Relaxed structures from a DFT study of F on O's site in amorphous In-Ga-Zn oxide (In:Ga:Zn = 3:1:2)

They can include metastable forms and reference structures, such as a clean host or a free molecule. Learned potentials proposed many of the starting structures, and made any amorphous part.

A periodic cell (FGa12In36O95Zn24, charge +1), relaxed in r2SCAN:
168
Lattice="13.0138 0 0 0 13.0138 0 0 0 13.0138" pbc="T T T"
O 12.248 2.806 0.042
O 2.113 0.763 0.1
O 3.325 3.193 0.331
In 8.557 4.412 0.262
In 5.319 4.28 0.397
O 4.692 9.637 0.449
O 10.796 0.155 0.461
O 7.596 13.007 0.509
O 1.94 8.133 0.591
O 4.622 12.895 0.573
In 1.305 10.032 0.941
Zn 10.713 9.329 1.059
O 6.968 3.143 1.229
In 1.089 6.393 1.293
O 9.512 10.811 1.296
Zn 12.157 11.994 1.252
Ga 9.256 12.648 1.281
O 12.401 5.114 1.373
Zn 10.77 6.156 1.503
O 7.349 8.326 1.644
O 4.603 7.148 1.73
Zn 2.789 12.907 1.663
Ga 12.359 3.29 1.822
Zn 6.127 12.718 1.862
O 9.065 5.299 2.13
O 12.396 10.04 2.054
In 5.403 9.002 2.229
In 2.715 3.265 2.306
Zn 8.153 10.06 2.307
O 2.519 11.111 2.272
O 10.361 7.839 2.371
O 2.399 5.319 2.518
O 4.793 4.283 2.552
O 0.784 2.681 2.714
O 10.832 2.807 2.712
O 6.399 10.935 2.654
O 12.651 12.873 2.889
O 9.226 0.209 3.038
O 3.148 1.261 2.983
O 0.381 7.101 3.141
Ga 4.628 6.059 3.196
In 8.325 7.216 3.154
In 6.26 3 3.262
O 6.146 0.845 3.441
In 12.065 8.552 3.588
In 11.057 0.975 3.706
In 9.661 4.124 3.849
Zn 1.145 1.095 3.866
O 6.309 6.559 3.985
O 4.531 9.327 4.094
O 8.196 9.266 4.137
O 7.979 3.009 4.322
In 2.839 10.682 4.306
Zn 12.839 11.475 4.286
In 1.597 6.033 4.403
O 0.73 9.703 4.5
In 4.323 0.783 4.7
In 8.006 0.829 4.681
O 8.892 5.944 4.725
O 3.646 6.459 4.723
In 6.344 10.574 4.757
O 1.559 12.251 4.951
O 4.902 2.799 5.076
O 11.334 4.718 5.059
O 12.577 1.448 5.162
O 11.099 11.686 5.182
O 1.427 4.224 5.312
O 10.907 8.379 5.32
O 4.562 11.788 5.322
In 9.638 10.188 5.423
O 7.961 11.705 5.516
O 9.818 1.527 5.619
O 2.491 1.578 5.6
Zn 7.111 5.82 5.566
Zn 3.105 3.439 5.707
In 4.412 8.057 5.827
In 12.637 3.371 5.995
In 10.372 6.355 6.097
O 1.109 7.25 6.132
Ga 1.041 9.092 6.196
O 2.871 9.627 6.321
O 6.763 0.966 6.409
O 6.115 9.288 6.444
Ga 1.634 0.263 6.549
In 11.188 0.254 6.665
O 6.549 4.537 6.876
In 5.752 2.627 7.069
O 7.998 6.8 7.171
Zn 9.639 2.641 7.31
O 3.743 4.034 7.437
Ga 7.561 8.561 7.396
O 9.219 9.471 7.371
O 0.067 12.819 7.431
O 9.861 4.651 7.491
O 12.844 9.554 7.465
In 4.123 11.1 7.473
In 7.55 12.391 7.504
Ga 0.411 6.488 7.621
O 11.586 2.192 7.72
O 0.11 4.634 7.736
O 4.569 7.207 7.71
O 2.975 12.77 7.697
O 11.606 6.858 7.756
Zn 5.015 5.403 7.853
O 9.537 12.649 7.882
Zn 11.067 8.775 7.968
In 7.946 4.995 8.447
O 1.413 2.157 8.467
O 5.88 11.717 8.522
In 0.194 11.187 8.647
O 8.214 2.843 8.68
In 2.051 4.178 8.651
O 4.991 1.83 8.824
O 1.712 6.405 8.944
Zn 3.045 1.22 9.046
In 11.312 4.931 8.981
Zn 3.323 7.614 9.039
O 3.769 9.729 9.13
Ga 12.731 1.967 9.22
O 7.157 8.857 9.165
O 6.059 4.932 9.566
Zn 10.025 12.34 9.725
O 1.777 11.461 9.838
Zn 5.432 0.151 9.931
O 10.692 8.671 9.893
O 11.605 11.304 9.877
F 9.329 5.702 9.957
Zn 5.024 3.259 10.174
O 12.036 3.414 10.247
In 8.811 9.397 10.236
In 5.559 9.59 10.183
O 10.126 1.156 10.29
Ga 8.498 1.998 10.288
O 3.101 3.672 10.331
O 0.659 9.012 10.384
O 12.125 6.149 10.539
Ga 2.348 9.813 10.555
O 7.162 0.763 10.671
O 12.946 0.807 10.654
O 3.589 0.542 10.831
Zn 0.962 7.097 10.801
O 8.837 11.299 10.833
O 2.966 8.005 10.898
Zn 5.833 6.089 11.043
In 12.041 9.904 11.292
O 5.659 11.336 11.323
In 10.457 7.125 11.405
O 5.742 7.967 11.532
In 1.48 12.649 11.519
Zn 7.443 12.136 11.743
In 11.336 1.397 11.907
O 8.751 8.172 11.896
O 5.376 2.533 11.999
O 8.655 2.787 11.976
Zn 2.682 4.527 11.954
In 12.293 4.62 12.055
O 4.249 5.672 12.241
O 2.685 10.791 12.185
O 1.156 5.651 12.259
Ga 3.768 1.502 12.458
Zn 7.078 1.78 12.713
O 10.343 5.434 12.66
O 6.949 5.608 12.693
O 11.624 8.424 12.664
O 0.081 11.287 12.677
Ga 4.411 11.26 12.704
In 3.89 7.725 12.785
Zn 7.232 7.603 12.861

A periodic cell (FGa12In36O95Zn24, charge +1), relaxed in HSE06:
168
Lattice="13.0138 0 0 0 13.0138 0 0 0 13.0138" pbc="T T T"
O 12.19 2.831 0.028
O 2.133 0.744 0.072
O 3.33 3.171 0.333
In 8.546 4.413 0.278
In 5.308 4.254 0.409
O 10.808 0.14 0.477
O 4.685 9.624 0.451
O 7.608 13.007 0.51
O 1.932 8.114 0.585
O 4.634 12.873 0.567
In 1.322 10.019 0.928
Zn 10.712 9.329 1.073
O 6.951 3.14 1.237
In 1.084 6.377 1.293
O 9.524 10.818 1.349
Zn 12.156 11.964 1.27
Ga 9.26 12.647 1.289
O 12.389 5.126 1.364
Zn 10.752 6.16 1.495
Zn 2.811 12.893 1.642
O 7.345 8.317 1.673
Ga 12.342 3.307 1.806
O 4.604 7.163 1.751
Zn 6.143 12.714 1.861
O 12.422 10.011 2.039
O 9.058 5.302 2.145
In 5.4 9.013 2.231
In 2.693 3.254 2.286
Zn 8.149 10.051 2.325
O 2.511 11.1 2.267
O 10.368 7.837 2.38
O 2.372 5.288 2.498
O 4.793 4.284 2.561
O 0.769 2.654 2.653
O 10.829 2.831 2.718
O 6.398 10.93 2.667
O 12.613 12.861 2.91
O 9.236 0.236 3.037
O 3.125 1.259 2.968
O 0.408 7.091 3.146
Ga 4.687 6.063 3.201
In 8.335 7.22 3.181
In 6.252 2.996 3.263
O 6.14 0.852 3.439
In 12.098 8.543 3.567
In 11.055 1.009 3.7
Zn 1.12 1.09 3.843
In 9.646 4.134 3.85
O 6.355 6.52 3.982
O 4.533 9.34 4.092
O 8.201 9.258 4.15
O 7.98 3.01 4.292
In 2.834 10.681 4.297
Zn 12.82 11.479 4.317
In 1.639 6.031 4.39
O 0.727 9.707 4.509
In 4.298 0.782 4.663
In 8.015 0.842 4.668
O 3.67 6.489 4.695
O 8.924 5.968 4.765
In 6.336 10.585 4.764
O 1.562 12.247 4.922
O 11.344 4.683 5.04
O 12.573 1.46 5.149
O 4.89 2.772 5.073
O 11.086 11.651 5.225
O 1.425 4.217 5.267
O 10.946 8.36 5.284
O 4.552 11.806 5.305
In 9.639 10.157 5.419
O 7.952 11.706 5.506
O 9.825 1.525 5.617
O 2.492 1.56 5.602
Zn 7.133 5.836 5.605
Zn 3.086 3.42 5.731
In 4.393 8.081 5.831
In 12.658 3.364 5.987
In 10.485 6.343 6.039
O 1.139 7.247 6.128
Ga 1.044 9.088 6.196
O 2.871 9.641 6.31
O 6.846 1.019 6.415
O 6.092 9.308 6.444
Ga 1.63 0.236 6.52
In 11.165 0.248 6.664
O 6.553 4.501 6.879
In 5.746 2.618 7.039
Zn 9.664 2.673 7.311
O 7.811 6.801 7.253
O 9.222 9.404 7.323
O 3.712 4.075 7.432
Ga 7.527 8.584 7.424
O 0.054 12.801 7.381
O 9.868 4.7 7.476
O 12.875 9.539 7.493
In 4.139 11.111 7.471
In 7.566 12.413 7.475
Ga 0.437 6.486 7.611
O 11.597 2.182 7.714
O 0.124 4.637 7.715
O 11.636 6.862 7.733
O 4.526 7.202 7.688
O 2.928 12.728 7.701
Zn 5.034 5.409 7.842
O 9.541 12.625 7.9
Zn 11.066 8.769 7.986
In 7.94 4.993 8.45
O 1.408 2.169 8.485
O 5.87 11.816 8.456
In 0.195 11.209 8.621
O 8.283 2.878 8.717
In 2.049 4.177 8.661
O 4.971 1.858 8.786
Zn 3.035 1.203 9.023
In 11.315 4.958 8.961
O 1.698 6.403 8.962
Zn 3.296 7.618 9.027
O 3.778 9.752 9.125
Ga 12.727 1.993 9.23
O 7.157 9.04 9.167
O 6.051 4.933 9.566
Zn 10.036 12.338 9.748
Zn 5.451 0.187 9.89
F 9.321 5.709 9.945
O 10.658 8.691 9.897
O 11.634 11.307 9.873
O 1.739 11.438 9.856
Zn 5.004 3.265 10.16
O 12.048 3.455 10.217
In 5.51 9.521 10.235
O 10.141 1.155 10.335
Ga 8.525 2.011 10.311
O 3.091 3.697 10.335
In 8.797 9.428 10.297
O 0.676 8.981 10.441
O 12.089 6.158 10.538
Ga 2.349 9.809 10.562
O 7.177 0.77 10.659
O 12.961 0.829 10.664
O 3.609 0.541 10.806
Zn 0.945 7.077 10.812
O 3.028 8.033 10.896
O 8.919 11.304 10.939
Zn 5.831 6.046 11.077
In 12.054 9.907 11.277
O 5.683 11.286 11.323
In 10.435 7.136 11.399
In 1.475 12.634 11.517
O 5.749 7.929 11.553
Zn 7.443 12.141 11.723
In 11.365 1.355 11.932
O 8.714 8.137 11.878
O 5.369 2.529 11.993
O 8.631 2.807 11.991
Zn 2.675 4.52 11.973
In 12.256 4.629 12.039
O 2.7 10.792 12.178
O 1.129 5.634 12.257
O 4.241 5.661 12.282
Ga 3.774 1.49 12.433
O 11.573 8.456 12.636
Zn 7.078 1.783 12.715
O 10.318 5.447 12.659
O 6.934 5.587 12.727
Ga 4.428 11.247 12.691
O 0.097 11.275 12.683
In 3.888 7.71 12.803
Zn 7.226 7.58 12.896

A periodic cell (FGa12In36O95Zn24, charge -1), relaxed in r2SCAN:
168
Lattice="13.0138 0 0 0 13.0138 0 0 0 13.0138" pbc="T T T"
Zn 7.287 7.535 0.017
In 8.42 4.328 0.354
O 10.762 0.142 0.529
O 3.117 3.386 0.469
In 5.138 4.302 0.511
O 4.662 9.649 0.503
O 7.548 12.992 0.532
O 1.963 8.237 0.627
Zn 10.171 8.972 0.585
O 4.671 12.777 0.711
In 1.357 10.148 1.003
In 0.747 6.612 1.062
O 12.212 5.136 1.2
O 6.772 3.123 1.326
Zn 10.605 6.232 1.272
O 9.561 10.746 1.27
Zn 12.041 11.9 1.255
Ga 9.197 12.586 1.265
Zn 2.924 0.11 1.57
Ga 12.213 3.341 1.711
O 7.411 8.385 1.744
O 4.78 7.192 1.769
Zn 6.13 12.729 1.958
O 9.003 5.313 2.138
O 2.233 5.58 2.174
O 12.552 10.285 2.244
O 10.244 7.866 2.276
In 5.472 9.107 2.265
O 2.53 11.314 2.301
In 2.514 3.535 2.51
Zn 8.286 10.089 2.462
O 10.712 2.78 2.627
O 4.679 4.369 2.725
O 6.521 10.971 2.732
O 0.541 2.852 2.845
O 12.642 12.983 2.832
O 9.204 0.146 3.041
O 3.029 1.43 3.01
O 0.2 7.159 3.029
Ga 4.83 6.165 3.263
In 8.364 7.246 3.255
In 6.167 3.036 3.379
In 11.944 8.671 3.403
O 6.081 0.881 3.535
In 11.037 0.981 3.692
Zn 1.116 1.023 3.756
In 9.635 4.141 3.815
In 1.734 6.338 4.114
O 6.448 6.543 4.087
O 4.58 9.415 4.132
Zn 12.856 11.461 4.15
O 7.962 3.028 4.329
O 8.231 9.283 4.251
In 2.827 10.792 4.329
O 0.814 9.72 4.487
In 8.009 0.836 4.667
O 1.882 4.331 4.719
O 3.724 6.648 4.653
In 4.201 0.893 4.76
O 11.433 4.77 4.823
O 8.96 5.944 4.803
In 6.361 10.634 4.82
O 1.508 12.367 4.993
O 12.577 1.517 5.194
O 10.932 8.421 5.199
O 11.145 11.767 5.166
O 4.992 2.801 5.319
In 0.019 3.532 5.274
O 4.571 11.887 5.301
In 9.718 10.228 5.494
O 9.831 1.572 5.602
O 2.413 1.758 5.625
O 8.007 11.727 5.554
Zn 7.205 5.884 5.734
Zn 3.208 3.55 5.929
In 4.389 8.168 5.916
In 10.569 6.345 6.001
O 1.252 7.269 6.038
Ga 1.038 9.112 6.181
O 2.869 9.693 6.317
O 7.062 1.04 6.522
Ga 1.565 0.44 6.613
O 6.088 9.42 6.563
In 11.187 0.358 6.681
O 6.603 4.645 7.072
In 6.104 2.655 7.242
Zn 9.533 2.692 7.274
O 0.275 4.521 7.257
O 7.9 6.927 7.26
O 9.876 4.675 7.43
Ga 0.525 6.359 7.431
O 9.286 9.48 7.409
In 4.199 11.136 7.448
Ga 7.572 8.685 7.512
O 12.822 9.547 7.453
O 11.758 6.849 7.615
In 7.66 12.374 7.563
O 2.976 12.752 7.58
O 0.002 12.908 7.568
O 3.503 4.247 7.67
O 4.495 7.242 7.762
O 9.658 12.531 7.927
O 11.435 2.197 8.006
Zn 4.989 5.426 7.956
Zn 11.079 8.678 8.089
O 1.519 1.932 8.287
O 5.894 11.905 8.47
O 8.134 2.876 8.708
In 11.543 4.419 8.687
In 8.064 5.212 8.699
In 0.096 11.17 8.66
O 4.999 1.927 8.831
Zn 3.163 1.104 8.941
In 1.873 3.987 8.915
O 1.598 6.339 8.965
Ga 12.878 1.745 9.125
Zn 3.182 7.54 9.073
O 3.78 9.841 9.058
O 7.176 9.059 9.281
O 5.926 4.954 9.675
O 1.695 11.428 9.828
Zn 10.057 12.217 9.797
O 0.04 3.524 9.942
Zn 5.404 0.155 9.963
O 10.593 8.458 9.98
O 11.549 11.03 9.951
Zn 4.986 3.314 10.206
O 11.799 5.945 10.26
In 5.408 9.409 10.295
Ga 8.471 2.046 10.351
F 10.451 3.644 10.432
O 0.747 8.883 10.394
O 9.966 0.992 10.452
Zn 0.472 6.978 10.549
In 8.811 9.363 10.487
Ga 2.388 9.834 10.524
O 12.875 0.684 10.633
O 7.081 0.794 10.717
O 2.972 3.398 10.682
In 9.754 6.514 10.736
O 3.545 0.553 10.78
O 3.374 8.235 10.878
O 8.886 11.272 11.035
Zn 5.813 6.079 11.166
O 5.638 11.266 11.309
In 12.101 9.666 11.403
In 1.49 12.607 11.533
O 5.914 7.931 11.687
Zn 7.384 12.145 11.73
In 11.309 1.264 11.923
In 12.06 4.577 11.857
Ga 3.374 1.966 12.112
O 5.2 2.621 12.062
O 8.403 2.746 12.066
Zn 2.493 4.706 12.08
O 0.898 5.755 12.079
O 8.95 8.13 12.185
O 2.703 10.839 12.17
O 4.138 5.73 12.272
O 10.106 5.42 12.536
Zn 6.84 1.737 12.748
O 0.081 11.268 12.673
Ga 4.434 11.275 12.728
O 6.84 5.582 12.844
O 12.16 2.809 12.939
In 3.886 7.745 12.897
O 11.886 8.328 12.935
O 2.082 0.904 13.012

A periodic cell (FGa12In36O95Zn24, charge -1), relaxed in HSE06:
168
Lattice="13.0138 0 0 0 13.0138 0 0 0 13.0138" pbc="T T T"
Zn 7.267 7.546 0.017
In 8.412 4.349 0.345
O 10.774 0.13 0.522
O 3.128 3.382 0.46
In 5.136 4.293 0.507
O 4.663 9.634 0.512
O 7.564 13.001 0.539
O 1.952 8.222 0.621
Zn 10.143 8.993 0.579
O 4.682 12.743 0.721
In 1.347 10.127 1.01
In 0.798 6.568 1.097
O 12.221 5.15 1.21
O 6.766 3.135 1.318
Zn 10.604 6.235 1.266
O 9.533 10.758 1.285
Zn 12.057 11.899 1.271
Ga 9.21 12.598 1.274
Zn 2.936 0.089 1.56
Ga 12.225 3.352 1.704
O 4.751 7.199 1.785
O 7.388 8.374 1.759
Zn 6.147 12.719 1.959
O 9.005 5.312 2.131
O 2.246 5.545 2.217
O 10.24 7.866 2.268
In 5.451 9.1 2.276
O 12.557 10.268 2.254
O 2.516 11.293 2.3
In 2.524 3.504 2.488
Zn 8.256 10.085 2.461
O 10.737 2.805 2.642
O 4.691 4.356 2.723
O 6.498 10.958 2.748
O 0.569 2.825 2.784
O 12.611 12.977 2.86
O 9.226 0.175 3.043
O 3.032 1.416 3.004
O 0.247 7.165 3.04
Ga 4.833 6.154 3.262
In 8.364 7.249 3.257
In 6.18 3.032 3.365
In 11.952 8.646 3.382
O 6.096 0.887 3.534
In 11.045 1.02 3.702
Zn 1.104 1.03 3.752
In 9.634 4.158 3.802
In 1.745 6.31 4.145
O 6.462 6.506 4.072
O 4.569 9.421 4.137
O 8.233 9.277 4.249
Zn 12.837 11.453 4.17
O 7.978 3.026 4.294
In 2.813 10.79 4.327
O 0.822 9.725 4.5
In 8.027 0.846 4.658
In 4.207 0.89 4.732
O 1.843 4.312 4.748
O 3.732 6.652 4.652
O 11.428 4.766 4.822
O 8.976 5.957 4.802
In 6.342 10.636 4.826
O 1.504 12.364 4.977
O 12.592 1.541 5.191
O 10.939 8.407 5.167
O 11.133 11.731 5.207
O 4.998 2.785 5.305
In 13.007 3.543 5.33
O 4.556 11.895 5.301
In 9.711 10.202 5.479
O 7.983 11.731 5.54
O 9.856 1.561 5.596
O 2.451 1.724 5.639
Zn 7.216 5.878 5.736
Zn 3.201 3.527 5.933
In 4.374 8.176 5.916
In 10.591 6.34 5.986
O 1.253 7.267 6.051
Ga 1.042 9.109 6.183
O 2.872 9.695 6.32
O 7.14 1.09 6.528
O 6.085 9.407 6.546
Ga 1.563 0.416 6.593
In 11.172 0.336 6.688
O 6.603 4.626 7.071
In 6.094 2.653 7.213
Zn 9.544 2.687 7.296
O 0.251 4.536 7.273
O 7.846 6.915 7.286
O 9.89 4.68 7.437
Ga 0.517 6.371 7.446
O 9.276 9.455 7.375
Ga 7.561 8.679 7.511
O 12.846 9.546 7.47
In 4.186 11.142 7.455
In 7.656 12.387 7.532
O 13.01 12.896 7.537
O 11.754 6.864 7.596
O 2.927 12.713 7.605
O 3.485 4.258 7.664
O 4.466 7.237 7.744
Zn 4.99 5.426 7.947
O 9.637 12.541 7.936
O 11.438 2.183 8.012
Zn 11.075 8.685 8.089
O 1.509 1.943 8.287
O 5.888 11.944 8.426
In 0.107 11.185 8.646
O 8.157 2.893 8.738
In 11.537 4.427 8.701
In 8.064 5.205 8.703
O 4.999 1.937 8.798
Zn 3.156 1.107 8.919
In 1.869 3.989 8.909
O 1.587 6.339 8.973
Ga 12.881 1.766 9.137
Zn 3.172 7.542 9.071
O 3.789 9.856 9.07
O 7.17 9.091 9.272
O 5.92 4.965 9.671
Zn 10.05 12.218 9.805
Zn 5.421 0.18 9.947
O 0.042 3.542 9.934
O 11.567 11.046 9.935
O 1.67 11.414 9.852
O 10.564 8.466 9.968
Zn 4.985 3.317 10.187
O 11.792 5.949 10.267
In 5.407 9.409 10.296
Ga 8.488 2.053 10.368
F 10.469 3.64 10.439
O 0.753 8.877 10.419
O 9.97 0.987 10.492
In 8.793 9.357 10.489
Ga 2.389 9.832 10.534
O 12.895 0.704 10.644
Zn 0.476 6.974 10.573
O 7.088 0.804 10.731
O 2.971 3.405 10.669
In 9.751 6.524 10.731
O 3.559 0.565 10.755
O 3.379 8.236 10.875
O 8.885 11.256 11.032
Zn 5.808 6.073 11.177
O 5.654 11.245 11.317
In 12.113 9.702 11.385
In 1.499 12.6 11.538
O 5.905 7.933 11.674
Zn 7.393 12.148 11.732
In 11.332 1.256 11.934
In 12.049 4.592 11.862
O 5.199 2.631 12.05
Ga 3.383 1.968 12.087
O 8.398 2.775 12.069
Zn 2.501 4.701 12.072
O 0.893 5.741 12.102
O 8.925 8.126 12.172
O 2.718 10.835 12.166
O 4.135 5.736 12.293
O 10.103 5.431 12.53
Zn 6.849 1.75 12.742
O 0.109 11.278 12.69
Ga 4.445 11.255 12.726
O 12.131 2.83 12.933
O 6.828 5.584 12.855
In 3.884 7.75 12.895
O 11.844 8.405 12.904
O 2.113 0.895 12.991
